Relaxed surfaces of RhNi2Pt2 (I4mm)

Miller indices refer to the conventional cell with roughly a = 2.7 Å, c = 18.3 Å. A slab's termination, or an adsorbate's site, needn't be the most stable one. Unless it was free, the lattice is the bulk crystal's, which may come from another functional.

A (001) slab (2 Ni, 2 Pt and 1 Rh atoms, net moment 3.4 μB), relaxed in RPBE with the first atom held:
5
Lattice="2.731 0 0 0 2.731 0 0 0 21.6258" pbc="T T F"
Pt 0 0 10.777
Rh 0 0 7.197
Ni 1.365 1.365 8.9
Ni 1.365 1.365 12.622
Pt 0 0 14.396

A (001) slab with N added as an adsorbate (1 N, 8 Ni, 8 Pt and 4 Rh atoms, net moment 11.9 μB), relaxed in RPBE with the first 12 atoms held:
21
Lattice="5.462 0 0 0 5.462 0 0 0 21.6258" pbc="T T F"
Pt 0 0 5.98
Pt 2.731 0 5.98
Pt 0 2.731 5.98
Pt 2.731 2.731 5.98
Ni 1.365 1.365 7.753
Ni 4.096 1.365 7.753
Ni 1.365 4.096 7.753
Ni 4.096 4.096 7.753
Pt 0 0 9.599
Pt 2.731 0 9.599
Pt 0 2.731 9.599
Pt 2.731 2.731 9.599
Ni 4.096 1.365 11.446
Ni 1.365 4.096 11.446
Ni 4.096 4.096 11.44
Ni 1.365 1.365 11.475
Rh 2.783 2.783 13.241
Rh 5.41 2.783 13.241
Rh 2.783 5.41 13.241
Rh 5.41 5.41 13.241
N 1.365 1.365 13.434

A (001) slab with O added as an adsorbate (8 Ni, 1 O, 8 Pt and 4 Rh atoms, net moment 12.9 μB), relaxed in RPBE with the first 12 atoms held:
21
Lattice="5.462 0 0 0 5.462 0 0 0 21.6258" pbc="T T F"
Pt 0 0 5.98
Pt 2.731 0 5.98
Pt 0 2.731 5.98
Pt 2.731 2.731 5.98
Ni 1.365 1.365 7.753
Ni 4.096 1.365 7.753
Ni 1.365 4.096 7.753
Ni 4.096 4.096 7.753
Pt 0 0 9.599
Pt 2.731 0 9.599
Pt 0 2.731 9.599
Pt 2.731 2.731 9.599
Ni 1.365 1.365 11.41
Ni 4.096 1.365 11.455
Ni 1.365 4.096 11.455
Ni 4.096 4.096 11.502
Rh 0 0 13.207
Rh 2.731 0 13.207
Rh 0 2.731 13.207
Rh 2.731 2.731 13.207
O 1.365 1.365 14.165

A (001) slab with O added as an adsorbate (8 Ni, 1 O, 8 Pt and 4 Rh atoms, net moment 12.3 μB), relaxed in RPBE with the first 12 atoms held:
21
Lattice="5.462 0 0 0 5.462 0 0 0 21.6258" pbc="T T F"
Pt 0 0 5.98
Pt 2.731 0 5.98
Pt 0 2.731 5.98
Pt 2.731 2.731 5.98
Ni 1.365 1.365 7.753
Ni 4.096 1.365 7.753
Ni 1.365 4.096 7.753
Ni 4.096 4.096 7.753
Pt 0 0 9.599
Pt 2.731 0 9.599
Pt 0 2.731 9.599
Pt 2.731 2.731 9.599
Ni 1.365 4.096 11.448
Ni 4.097 4.096 11.448
Ni 1.334 1.365 11.465
Ni 4.128 1.365 11.465
Rh 2.731 0.014 13.118
Rh 2.731 2.717 13.118
Rh 0 0.034 13.274
Rh 0 2.697 13.274
O 0 4.096 14.567
